Relaxed structures: P63/mmc Ti2AlN(0001) on F-43m InSb(111)A

9 cells of Ti2AlN(0001) on 4 of InSb(111)A, with [2-1-10] along [10-1]; the film is strained by +3.4% and +3.4% in the plane and −1.7% along its normal. The learned potential PET-MAD placed the film on the substrate, for up to three pairs of terminations. DFT then relaxed up to 6 Å on each side of the interface, with the rest of the substrate held and the rest of the film rigid, and the same atoms of each slab alone.

The interface (18 Al, 24 In, 18 N, 24 Sb and 36 Ti atoms), relaxed in r2SCAN+rVV10:
120
Lattice="9.2313 0 0 -4.6157 7.9946 0 0 0 50.4" pbc="T T F"
In 9.188 0.015 7.674
Sb -2.288 3.994 10.207
Sb 2.289 3.996 10.213
Sb 0.003 7.962 10.209
Sb 4.62 7.984 10.612
In 2.422 1.385 11.27
In 6.815 1.385 11.269
In 4.617 5.19 11.267
In -0.002 5.319 11.255
Sb 2.308 1.332 14.122
Sb 6.923 1.332 14.122
Sb 0 5.33 14.122
Sb 4.616 5.33 14.122
In 0 2.665 15.065
In 4.616 2.665 15.065
In -2.308 6.662 15.065
In 2.308 6.662 15.065
Sb 0 2.665 17.891
Sb 4.616 2.665 17.891
Sb -2.308 6.662 17.891
Sb 2.308 6.662 17.891
In 0 0 18.833
In 4.616 0 18.833
In -2.308 3.997 18.833
In 2.308 3.997 18.833
Sb 0 0 21.66
Sb 4.616 0 21.66
Sb -2.308 3.997 21.66
Sb 2.308 3.997 21.66
In 2.308 1.332 22.602
In 6.923 1.332 22.602
In 0 5.33 22.602
In 4.616 5.33 22.602
Sb 6.922 1.396 25.412
Sb -0.052 5.301 25.413
Sb 4.709 5.276 25.41
Sb 2.304 1.334 25.497
In 2.335 6.65 25.975
In -0.006 2.67 26.515
In 4.618 2.653 26.524
In -2.295 6.665 26.525
In 5.122 2.947 29.287
In -0.557 2.982 29.272
In -2.302 6.078 29.287
Sb 6.927 0.482 29.377
Sb 0.735 5.745 29.377
Sb 3.899 5.739 29.402
Sb 2.325 1.319 29.563
Ti 6.91 2.209 31.626
Ti -0.77 4.897 31.626
Ti 5.373 4.888 31.614
Ti 0.753 7.555 31.639
Ti 2.301 4.87 31.651
Ti 3.853 7.558 31.651
Ti 0.783 2.209 31.778
Ti 3.807 2.214 31.777
Ti -2.325 7.581 31.777
N 6.916 3.997 32.747
N 2.307 6.658 32.725
N 5.385 1.336 32.773
N 8.445 1.34 32.774
N 0.751 4.002 32.774
N 3.851 4.006 32.779
N 5.376 6.648 32.779
N -0.776 6.655 32.773
N 2.299 1.333 32.902
Ti 0.739 0.429 33.94
Ti 3.868 0.427 33.94
Ti 6.918 0.444 33.902
Ti -0.79 3.117 33.908
Ti 2.302 3.137 33.94
Ti 5.393 3.115 33.91
Ti -2.312 5.758 33.91
Ti 0.763 5.773 33.902
Ti 3.845 5.771 33.907
Al 0.764 2.22 36.121
Al 3.841 2.22 36.121
Al 6.918 2.22 36.121
Al -0.774 4.885 36.121
Al 2.303 4.885 36.121
Al 5.38 4.885 36.121
Al -2.313 7.55 36.121
Al 0.764 7.55 36.121
Al 3.841 7.55 36.121
Ti 0.762 0.443 38.303
Ti 3.839 0.443 38.303
Ti 6.916 0.443 38.303
Ti -0.777 3.108 38.303
Ti 2.3 3.108 38.303
Ti 5.377 3.108 38.303
Ti -2.315 5.773 38.303
Ti 0.762 5.773 38.303
Ti 3.839 5.773 38.303
N 2.3 1.333 39.418
N 5.377 1.333 39.418
N 8.454 1.333 39.418
N 0.762 3.997 39.418
N 3.839 3.997 39.418
N 6.916 3.997 39.418
N -0.777 6.662 39.418
N 2.3 6.662 39.418
N 5.377 6.662 39.418
Ti 0.763 2.219 40.556
Ti 3.84 2.219 40.556
Ti 6.917 2.219 40.556
Ti -0.776 4.884 40.556
Ti 2.301 4.884 40.556
Ti 5.378 4.884 40.556
Ti -2.315 7.548 40.556
Ti 0.762 7.548 40.556
Ti 3.84 7.548 40.556
Al 0.767 0.44 42.754
Al 3.844 0.44 42.754
Al 6.921 0.44 42.754
Al -0.772 3.105 42.754
Al 2.305 3.105 42.754
Al 5.382 3.105 42.754
Al -2.31 5.77 42.754
Al 0.767 5.77 42.754
Al 3.844 5.77 42.754

The strained slab of P63/mmc Ti2AlN(0001) alone (18 Al, 18 N and 36 Ti atoms), relaxed in r2SCAN+rVV10:
72
Lattice="9.2313 0 0 -4.6157 7.9946 0 0 0 25.6" pbc="T T F"
Ti 0.77 2.217 7.256
Ti 3.848 2.217 7.256
Ti 6.925 2.216 7.256
Ti -0.768 4.881 7.256
Ti 2.309 4.881 7.256
Ti 5.386 4.881 7.256
Ti -2.307 7.546 7.256
Ti 0.771 7.546 7.256
Ti 3.847 7.546 7.256
N -0.765 1.326 8.337
N 2.313 1.326 8.337
N 5.39 1.326 8.337
N -2.303 3.991 8.337
N 0.774 3.991 8.337
N 3.851 3.991 8.337
N -3.842 6.656 8.337
N -0.764 6.656 8.337
N 2.313 6.656 8.337
Ti 0.777 0.437 9.473
Ti 3.854 0.437 9.473
Ti 6.931 0.437 9.473
Ti -0.762 3.102 9.473
Ti 2.315 3.102 9.473
Ti 5.392 3.102 9.473
Ti -2.3 5.766 9.473
Ti 0.777 5.766 9.473
Ti 3.854 5.766 9.473
Al 0.774 2.216 11.685
Al 3.851 2.216 11.685
Al 6.928 2.216 11.685
Al -0.765 4.88 11.685
Al 2.312 4.88 11.685
Al 5.389 4.88 11.685
Al -2.303 7.545 11.685
Al 0.774 7.545 11.685
Al 3.851 7.545 11.685
Ti 0.771 0.439 13.867
Ti 3.849 0.439 13.867
Ti 6.926 0.439 13.867
Ti -0.767 3.104 13.867
Ti 2.31 3.104 13.867
Ti 5.387 3.104 13.867
Ti -2.306 5.769 13.867
Ti 0.771 5.769 13.867
Ti 3.849 5.769 13.867
N -0.767 1.328 14.982
N 2.31 1.328 14.982
N 5.387 1.328 14.982
N -2.306 3.993 14.982
N 0.771 3.993 14.982
N 3.848 3.993 14.982
N -3.844 6.658 14.982
N -0.767 6.658 14.982
N 2.31 6.658 14.982
Ti 0.772 2.215 16.12
Ti 3.849 2.215 16.12
Ti 6.926 2.215 16.12
Ti -0.766 4.879 16.12
Ti 2.311 4.879 16.12
Ti 5.388 4.879 16.12
Ti -2.305 7.544 16.12
Ti 0.772 7.544 16.12
Ti 3.849 7.544 16.12
Al 0.776 0.436 18.317
Al 3.854 0.436 18.317
Al 6.931 0.436 18.317
Al -0.762 3.101 18.317
Al 2.315 3.101 18.317
Al 5.392 3.101 18.317
Al -2.301 5.766 18.317
Al 0.776 5.766 18.317
Al 3.853 5.766 18.317

The interface (18 Al, 24 In, 18 N, 24 Sb and 36 Ti atoms), relaxed in r2SCAN+rVV10:
120
Lattice="9.2313 0 0 -4.6157 7.9946 0 0 0 48" pbc="T T F"
Sb 4.703 0.044 6.833
Sb 9.156 0.042 6.837
Sb 6.927 3.902 6.834
In 2.316 0.722 8.124
In 6.93 1.331 8.13
In -0.515 5.628 8.12
In 5.147 5.63 8.126
Sb 2.31 1.347 10.88
Sb 6.924 1.331 10.944
Sb 0.013 5.321 10.881
Sb 4.603 5.32 10.881
In 0 2.665 11.839
In 4.616 2.665 11.839
In -2.308 6.662 11.839
In 2.308 6.662 11.839
Sb 0 2.665 14.665
Sb 4.616 2.665 14.665
Sb -2.308 6.662 14.665
Sb 2.308 6.662 14.665
In 0 0 15.607
In 4.616 0 15.607
In -2.308 3.997 15.607
In 2.308 3.997 15.607
Sb 0 0 18.434
Sb 4.616 0 18.434
Sb -2.308 3.997 18.434
Sb 2.308 3.997 18.434
In 2.308 1.332 19.376
In 6.923 1.332 19.376
In 0 5.33 19.376
In 4.616 5.33 19.376
Sb 2.308 1.332 22.203
Sb 6.923 1.332 22.203
Sb 0 5.33 22.203
Sb 4.616 5.33 22.203
In -2.327 6.673 22.752
In -0.039 2.615 23.197
In 2.332 6.721 23.198
In 4.641 2.651 23.339
In 3.023 3.589 25.482
Sb 0.627 2.143 25.899
Sb 3.078 6.388 25.898
Sb 6.006 1.893 26.357
In -4.328 7.836 27.732
In -1.114 3.28 27.777
In 1.238 7.365 27.775
Sb -1.632 6.297 27.888
Sb 4.019 3.034 28.068
Ti 6.084 1.841 29.963
Ti 1.491 4.492 30.102
Ti 2.964 1.809 30.186
Ti -0.045 1.855 30.159
Ti -1.582 4.543 30.197
Ti 4.552 4.56 30.186
Ti -0.089 7.131 30.197
Ti 3.007 7.143 30.159
Ti -3.125 7.158 30.195
N 4.552 0.954 31.185
N 7.625 0.952 31.173
N -0.048 3.623 31.249
N 3.023 3.609 31.233
N 6.087 3.612 31.185
N 1.474 6.262 31.249
N 1.449 0.927 31.277
N -1.6 6.278 31.327
N 4.558 6.313 31.277
Ti 6.096 0.088 32.343
Ti 4.578 2.711 32.344
Ti 7.609 2.708 32.342
Ti 3.014 0.065 32.399
Ti 9.152 0.07 32.388
Ti 1.474 2.729 32.375
Ti -0.043 5.379 32.395
Ti 3.01 5.39 32.375
Ti 6.087 5.388 32.399
Al -0.06 1.836 34.583
Al 3.017 1.836 34.583
Al 6.094 1.836 34.583
Al -1.599 4.501 34.583
Al 1.478 4.501 34.583
Al 4.555 4.501 34.583
Al -3.137 7.166 34.583
Al -0.06 7.166 34.583
Al 3.017 7.166 34.583
Ti 3.014 0.059 36.764
Ti 6.091 0.059 36.764
Ti 9.169 0.059 36.764
Ti 1.476 2.724 36.764
Ti 4.553 2.724 36.764
Ti 7.63 2.724 36.764
Ti -0.063 5.389 36.764
Ti 3.014 5.389 36.764
Ti 6.091 5.389 36.764
N 1.476 0.949 37.879
N 4.553 0.949 37.879
N 7.63 0.949 37.879
N -0.063 3.614 37.879
N 3.014 3.614 37.879
N 6.091 3.614 37.879
N -1.601 6.278 37.879
N 1.476 6.278 37.879
N 4.553 6.278 37.879
Ti -0.062 1.835 39.017
Ti 3.015 1.835 39.017
Ti 6.092 1.835 39.017
Ti -1.6 4.5 39.017
Ti 1.477 4.5 39.017
Ti 4.554 4.5 39.017
Ti -3.139 7.165 39.017
Ti -0.062 7.165 39.017
Ti 3.015 7.165 39.017
Al 3.019 0.056 41.215
Al 6.096 0.056 41.215
Al 9.174 0.056 41.215
Al 1.481 2.721 41.215
Al 4.558 2.721 41.215
Al 7.635 2.721 41.215
Al -0.058 5.386 41.215
Al 3.019 5.386 41.215
Al 6.097 5.386 41.215
